Relaxed structures from a DFT study of a single Ir adatom on Ir(111) with Ni in a quarter of its top layer

They can include metastable forms and reference structures, such as a clean host or a free molecule. Learned potentials proposed many of the starting structures, and made any amorphous part.

A clean slab (Ir60Ni4, net moment 5.2 μB), relaxed in r2SCAN+rVV10 with the first 32 atoms held:
64
Lattice="10.8442 0 0 5.4221 9.3913 0 0 0 22.1" pbc="T T F"
Ir 1.355 0.783 2
Ir 4.067 0.783 2
Ir 6.778 0.783 2
Ir 9.489 0.783 2
Ir 2.711 3.13 2
Ir 5.422 3.13 2
Ir 8.133 3.13 2
Ir 10.844 3.13 2
Ir 4.067 5.478 2
Ir 6.778 5.478 2
Ir 9.489 5.478 2
Ir 12.2 5.478 2
Ir 5.422 7.826 2
Ir 8.133 7.826 2
Ir 10.844 7.826 2
Ir 13.555 7.826 2
Ir 2.711 1.565 4.214
Ir 5.422 1.565 4.214
Ir 8.133 1.565 4.214
Ir 10.844 1.565 4.214
Ir 4.067 3.913 4.214
Ir 6.778 3.913 4.214
Ir 9.489 3.913 4.214
Ir 12.2 3.913 4.214
Ir 5.422 6.261 4.214
Ir 8.133 6.261 4.214
Ir 10.844 6.261 4.214
Ir 13.555 6.261 4.214
Ir 6.778 8.609 4.214
Ir 9.489 8.609 4.214
Ir 12.2 8.609 4.214
Ir 14.911 8.609 4.214
Ir 0.004 0.002 6.388
Ir 2.707 0.002 6.388
Ir 5.426 0.002 6.388
Ir 8.129 0.002 6.388
Ir 1.355 2.343 6.388
Ir 4.067 2.348 6.4
Ir 6.778 2.343 6.388
Ir 9.489 2.348 6.4
Ir 2.715 4.698 6.388
Ir 5.418 4.698 6.388
Ir 8.137 4.698 6.388
Ir 10.84 4.698 6.388
Ir 4.067 7.039 6.388
Ir 6.778 7.043 6.4
Ir 9.489 7.039 6.388
Ir 12.2 7.043 6.4
Ni 1.355 0.783 8.546
Ir 4.067 0.78 8.547
Ni 6.778 0.783 8.546
Ir 9.489 0.78 8.547
Ir 2.709 3.132 8.547
Ir 5.424 3.132 8.547
Ir 8.131 3.132 8.547
Ir 10.846 3.132 8.547
Ni 4.067 5.478 8.546
Ir 6.778 5.476 8.547
Ni 9.489 5.478 8.546
Ir 12.2 5.476 8.547
Ir 5.42 7.827 8.547
Ir 8.135 7.827 8.547
Ir 10.842 7.827 8.547
Ir 13.557 7.827 8.547

A clean slab (Ir60Ni4), relaxed in PBEsol with the first 32 atoms held:
64
Lattice="10.834 0 0 5.417 9.3825 0 0 0 22.0792" pbc="T T F"
Ir 1.354 0.782 1.998
Ir 4.063 0.782 1.998
Ir 6.771 0.782 1.998
Ir 9.48 0.782 1.998
Ir 2.708 3.127 1.998
Ir 5.417 3.127 1.998
Ir 8.126 3.127 1.998
Ir 10.834 3.127 1.998
Ir 4.063 5.473 1.998
Ir 6.771 5.473 1.998
Ir 9.48 5.473 1.998
Ir 12.188 5.473 1.998
Ir 5.417 7.819 1.998
Ir 8.126 7.819 1.998
Ir 10.834 7.819 1.998
Ir 13.543 7.819 1.998
Ir 2.708 1.564 4.21
Ir 5.417 1.564 4.21
Ir 8.126 1.564 4.21
Ir 10.834 1.564 4.21
Ir 4.063 3.909 4.21
Ir 6.771 3.909 4.21
Ir 9.48 3.909 4.21
Ir 12.188 3.909 4.21
Ir 5.417 6.255 4.21
Ir 8.126 6.255 4.21
Ir 10.834 6.255 4.21
Ir 13.543 6.255 4.21
Ir 6.771 8.601 4.21
Ir 9.48 8.601 4.21
Ir 12.188 8.601 4.21
Ir 14.897 8.601 4.21
Ir 0.003 0.002 6.38
Ir 2.706 0.002 6.38
Ir 5.42 0.002 6.38
Ir 8.123 0.002 6.38
Ir 1.354 2.342 6.38
Ir 4.063 2.346 6.391
Ir 6.771 2.342 6.38
Ir 9.48 2.346 6.391
Ir 2.711 4.693 6.38
Ir 5.414 4.693 6.38
Ir 8.128 4.693 6.38
Ir 10.831 4.693 6.38
Ir 4.063 7.034 6.38
Ir 6.771 7.037 6.391
Ir 9.48 7.034 6.38
Ir 12.188 7.037 6.391
Ni 1.354 0.782 8.499
Ir 4.063 0.782 8.534
Ni 6.771 0.782 8.499
Ir 9.48 0.782 8.534
Ir 2.708 3.128 8.534
Ir 5.417 3.128 8.534
Ir 8.125 3.128 8.534
Ir 10.834 3.128 8.534
Ni 4.063 5.473 8.499
Ir 6.771 5.473 8.534
Ni 9.48 5.473 8.499
Ir 12.188 5.473 8.534
Ir 5.417 7.819 8.534
Ir 8.126 7.819 8.534
Ir 10.834 7.819 8.534
Ir 13.543 7.819 8.534

A clean slab (Ir60Ni4), relaxed in RPBE with the first 32 atoms held:
64
Lattice="10.9924 0 0 5.4962 9.5197 0 0 0 22.4021" pbc="T T F"
Ir 1.374 0.793 2.027
Ir 4.122 0.793 2.027
Ir 6.87 0.793 2.027
Ir 9.618 0.793 2.027
Ir 2.748 3.173 2.027
Ir 5.496 3.173 2.027
Ir 8.244 3.173 2.027
Ir 10.992 3.173 2.027
Ir 4.122 5.553 2.027
Ir 6.87 5.553 2.027
Ir 9.618 5.553 2.027
Ir 12.366 5.553 2.027
Ir 5.496 7.933 2.027
Ir 8.244 7.933 2.027
Ir 10.992 7.933 2.027
Ir 13.741 7.933 2.027
Ir 2.748 1.587 4.271
Ir 5.496 1.587 4.271
Ir 8.244 1.587 4.271
Ir 10.992 1.587 4.271
Ir 4.122 3.967 4.271
Ir 6.87 3.967 4.271
Ir 9.618 3.967 4.271
Ir 12.367 3.967 4.271
Ir 5.496 6.346 4.271
Ir 8.244 6.346 4.271
Ir 10.992 6.346 4.271
Ir 13.741 6.346 4.271
Ir 6.87 8.726 4.271
Ir 9.618 8.726 4.271
Ir 12.366 8.726 4.271
Ir 15.115 8.726 4.271
Ir 0.002 0.001 6.469
Ir 2.746 0.001 6.469
Ir 5.498 0.001 6.469
Ir 8.242 0.001 6.469
Ir 1.374 2.377 6.469
Ir 4.122 2.38 6.482
Ir 6.87 2.377 6.469
Ir 9.618 2.38 6.482
Ir 2.75 4.761 6.469
Ir 5.494 4.761 6.469
Ir 8.246 4.761 6.469
Ir 10.99 4.761 6.469
Ir 4.122 7.137 6.469
Ir 6.87 7.14 6.482
Ir 9.618 7.137 6.469
Ir 12.367 7.14 6.482
Ni 1.374 0.793 8.64
Ni 6.87 0.793 8.64
Ni 4.122 5.553 8.64
Ni 9.618 5.553 8.64
Ir 4.122 0.793 8.658
Ir 9.618 0.793 8.658
Ir 2.748 3.174 8.658
Ir 5.497 3.174 8.658
Ir 8.244 3.174 8.658
Ir 10.993 3.174 8.658
Ir 6.87 5.553 8.658
Ir 12.366 5.553 8.658
Ir 5.496 7.933 8.658
Ir 8.245 7.933 8.658
Ir 10.992 7.933 8.658
Ir 13.741 7.933 8.658
